Relaxed surfaces of BaZn2O3 (Cmc21)

Miller indices refer to the conventional cell with roughly a = 10.7 Å, b = 6.2 Å, c = 5.5 Å. A slab's termination, or an adsorbate's site, needn't be the most stable one. Unless it was free, the lattice is the bulk crystal's, which may come from another functional.

A (010) slab (8 Ba, 24 O and 16 Zn atoms), relaxed in r2SCAN:
48
Lattice="5.5876 0 0 0 10.5628 0 0 0 26.5087" pbc="T T F"
O 3.434 2.185 7.914
O 3.434 8.378 7.914
Ba 1.543 5.281 8.337
Zn 1.814 1.842 8.736
Zn 1.814 8.72 8.736
Ba 4.399 0 8.819
O 3.968 5.281 9.028
O 1.422 0 9.131
Zn 4.268 3.379 9.152
Zn 4.268 7.184 9.152
O 0.617 3.13 9.436
O 0.617 7.433 9.436
O 3.303 2.931 10.878
O 3.303 7.632 10.878
Zn 1.444 3.425 11.271
Zn 1.444 7.138 11.271
Ba 1.505 0 11.736
O 4.213 0 11.712
O 1.32 5.281 11.846
Ba 4.152 5.281 11.883
Zn 4.264 1.913 12.197
Zn 4.264 8.65 12.197
O 0.553 2.3 12.575
O 0.553 8.262 12.575
O 3.347 2.3 13.934
O 3.347 8.262 13.934
Zn 1.471 1.913 14.312
Zn 1.471 8.65 14.312
Ba 1.358 5.281 14.625
O 4.114 5.281 14.663
O 1.42 0 14.796
Ba 4.299 0 14.773
Zn 4.238 3.425 15.237
Zn 4.238 7.138 15.237
O 0.509 2.931 15.631
O 0.509 7.632 15.631
O 3.41 3.13 17.073
O 3.41 7.433 17.073
O 4.216 0 17.378
Zn 1.474 3.379 17.357
Zn 1.474 7.184 17.357
O 1.174 5.281 17.48
Ba 1.605 0 17.69
Zn 4.608 1.842 17.773
Zn 4.608 8.72 17.773
Ba 4.337 5.281 18.172
O 0.64 2.185 18.595
O 0.64 8.378 18.595

A (310) slab (8 Ba, 24 O and 16 Zn atoms), relaxed in r2SCAN:
48
Lattice="5.5876 0 0 0 10.5076 0 0 0 26.4685" pbc="T T F"
Ba 4.314 3.726 7.782
O 1.246 3.767 7.945
O 0.778 10.259 8.122
Zn 4.575 10.387 8.536
Zn 4.426 7.189 8.789
O 0.687 7.041 8.898
O 3.529 8.846 8.909
Zn 1.483 5.282 9.09
Zn 1.538 8.781 9.075
O 4.185 1.601 9.342
O 3.476 5.611 9.277
Ba 1.508 1.745 9.432
O 0.595 4.714 10.845
Zn 4.282 5.136 11.028
O 1.325 9.087 11.087
Zn 4.265 1.927 11.35
Ba 4.201 9.016 11.506
O 3.337 3.582 11.719
O 0.52 1.803 11.997
Zn 1.433 3.527 12.146
Zn 1.42 0.059 12.294
Ba 1.396 6.731 12.259
O 4.105 6.564 12.42
O 3.277 0.666 12.514
O 1.311 4.128 14.048
O 0.483 10.026 13.954
Zn 4.214 0.125 14.174
Ba 4.189 3.961 14.21
Zn 4.227 7.165 14.322
O 3.314 8.889 14.471
O 0.543 7.11 14.75
Ba 1.408 1.676 14.963
Zn 1.471 8.766 15.118
O 4.119 1.605 15.382
Zn 1.489 5.556 15.44
O 3.389 5.979 15.623
Ba 4.302 8.947 17.037
O 1.391 9.092 17.127
O 0.682 5.081 17.192
Zn 4.332 1.911 17.393
Zn 4.277 5.41 17.379
O 0.735 1.846 17.559
O 3.481 3.651 17.57
Zn 1.632 3.503 17.679
Zn 1.782 0.305 17.932
O 3.572 0.433 18.347
O 4.04 6.925 18.524
Ba 1.52 6.966 18.687
